Relaxed point defects in PdP2Br2 (P21/c)

Each is one defect in a periodic cell, named by the atoms that it adds and removes. Nearby atoms may have rearranged, and its site needn't be the most stable one. Unless it was free, the lattice is the bulk crystal's, which may come from another functional.

One interstitial H atom (Br20HP20Pd10, charge +1), loosely relaxed in r2SCAN+rVV10:
51
Lattice="-6.4473 5.7338 -5.4641 9.1564 0 -5.9026 1.3546 -11.4677 -5.6833" pbc="T T T"
P 3.055 -6.356 -15.074
Pd 3.449 -2.855 -14.202
H 4.622 -7.81 -13.722
P 3.574 -5.016 -13.391
Br 5.698 -5.867 -13.309
Br -2.01 -5.599 -13.012
Br 8.169 -8.491 -12.51
Br 0.373 -2.676 -12.308
P 2.544 -2.136 -12.177
P 2.456 -7.873 -12.137
Pd 2.695 -5.708 -11.366
Pd 2.768 0.03 -11.359
P 2.988 2.207 -10.583
P 2.995 -3.552 -10.532
Br 5.115 -8.647 -10.395
Br 5.177 -3.064 -10.449
P -4.804 -3.55 -10.326
Br -2.637 -3.024 -10.176
Br 7.475 -5.871 -9.711
Br -0.335 -5.846 -9.499
Br -0.266 0.003 -9.455
P 1.823 -6.409 -9.33
P 1.878 -0.674 -9.338
Pd 2.06 -8.576 -8.519
Pd 2.076 -2.843 -8.515
Pd 1.981 2.917 -8.531
P 2.297 -5.004 -7.685
P 2.364 0.703 -7.676
Br 4.52 0.18 -7.573
Br 4.443 -5.632 -7.537
P -5.504 0.729 -7.489
Br -3.348 0.13 -7.357
Br 6.767 -2.764 -6.86
P 8.911 -2.133 -6.751
Br -1.02 -2.703 -6.671
Br -1.011 2.962 -6.708
P 1.166 -7.874 -6.497
P 1.142 -2.143 -6.506
Pd 1.345 -11.446 -5.698
Pd 1.383 -5.716 -5.674
Pd 1.404 0.024 -5.676
P 1.596 -3.552 -4.864
P 1.623 2.176 -4.841
Br 3.757 -2.979 -4.747
Br -4.022 2.789 -4.548
Br 5.998 -0.096 -4.023
Br -1.694 -0.09 -3.839
P 0.481 -6.426 -3.659
P 0.459 -0.681 -3.671
Pd 0.685 -2.844 -2.852
P 0.93 0.725 -2.019

One interstitial H atom (Br20HP20Pd10, charge -1), relaxed in r2SCAN+rVV10:
51
Lattice="-6.4473 5.7338 -5.4641 9.1564 0 -5.9026 1.3546 -11.4677 -5.6833" pbc="T T T"
P 3.146 -6.446 -15.005
Pd 3.263 -2.778 -14.212
Br 5.611 -6.228 -13.803
H 1.385 -4.737 -13.637
P 2.79 -4.903 -13.47
Br -1.943 -5.621 -12.97
Br 8.191 -8.478 -12.537
P 2.57 -7.886 -12.151
Br 0.183 -2.511 -12.18
P 2.386 -2.083 -12.174
P 2.584 3.589 -12.144
Pd 2.658 -5.715 -11.321
Pd 2.719 0.054 -11.339
Pd -5.057 -5.716 -11.102
P 2.861 -3.533 -10.562
Br 5.06 -3.07 -10.562
P 3.068 2.19 -10.492
Br 5.216 -8.717 -10.367
P -4.877 -3.552 -10.25
Br -2.708 -3 -10.04
Br 7.466 -5.782 -9.78
Br -0.302 -5.921 -9.376
Br -0.339 0 -9.407
P 1.883 -6.429 -9.285
P 1.813 -0.626 -9.308
Pd 2.141 -8.58 -8.453
Pd 2.037 -2.813 -8.509
Pd 2.25 2.901 -8.437
P 2.286 -4.975 -7.674
P 2.385 0.747 -7.662
Br 4.496 -0.05 -7.647
Br 4.463 -5.503 -7.497
P -5.503 0.749 -7.455
Br -3.364 0.063 -7.374
Br 6.942 -2.909 -7.002
Br -1.023 -2.673 -6.64
Br -0.944 2.96 -6.598
P 1.148 -2.116 -6.481
P 1.185 -7.885 -6.45
Pd 1.377 -5.69 -5.663
Pd 1.451 0.037 -5.639
P 1.587 -3.541 -4.848
P 1.697 2.191 -4.801
Br 3.744 -2.979 -4.704
Br -3.885 2.583 -4.627
Br 5.979 -0.652 -4.515
Br -1.629 -0.101 -3.774
P 0.466 -6.368 -3.652
P 0.538 -0.66 -3.617
Pd 0.767 -2.824 -2.806
P 0.988 0.726 -1.942

One interstitial H atom (Br20HP20Pd10, atomic moments summing to 0.8 μB), relaxed in r2SCAN+rVV10:
51
Lattice="-6.4473 5.7338 -5.4641 9.1564 0 -5.9026 1.3546 -11.4677 -5.6833" pbc="T T T"
P 3.056 -6.385 -15.054
Pd 3.255 -2.763 -14.221
Br 5.479 -6.646 -13.651
H 1.345 -4.69 -13.684
P 2.743 -4.87 -13.475
Br -1.942 -5.616 -12.926
Br 8.249 -8.506 -12.527
Br 0.176 -2.461 -12.167
P 2.38 -2.059 -12.182
P 2.561 -7.876 -12.113
Pd 2.62 -5.697 -11.332
Pd 2.737 0.071 -11.345
Pd -5.092 -5.697 -11.122
P 2.852 -3.514 -10.569
Br 5.054 -3.085 -10.573
P 3.091 -9.273 -10.47
P 3.092 2.215 -10.526
Br 5.249 -8.726 -10.323
P -4.864 -3.542 -10.248
Br -2.691 -3.114 -9.926
Br 7.462 -5.768 -9.799
Br -0.309 -5.925 -9.409
Br -0.291 0.062 -9.398
P 1.876 -6.416 -9.284
P 1.847 -0.611 -9.313
Pd 2.164 -8.569 -8.454
Pd 2.04 -2.792 -8.515
Pd 2.223 2.975 -8.46
P 2.285 -4.957 -7.682
P 2.399 0.76 -7.658
Br 4.537 0.095 -7.605
Br 4.452 -5.516 -7.523
P -5.494 0.754 -7.471
Br -3.369 0.046 -7.379
Br 6.943 -2.912 -7.043
P 9.019 -2.133 -6.71
Br -1.012 -2.635 -6.635
Br -0.913 2.887 -6.589
P 1.232 -7.872 -6.452
P 1.16 -2.095 -6.485
Pd 1.369 -5.682 -5.677
Pd 1.468 0.053 -5.641
P 1.574 -3.536 -4.861
Br 3.749 -3.077 -4.72
Br -3.874 2.612 -4.67
Br 5.952 -0.797 -4.449
Br -1.614 -0.096 -3.781
P 0.454 -6.357 -3.668
P 0.55 -0.651 -3.623
Pd 0.777 -2.815 -2.82
P 1.002 0.739 -1.95
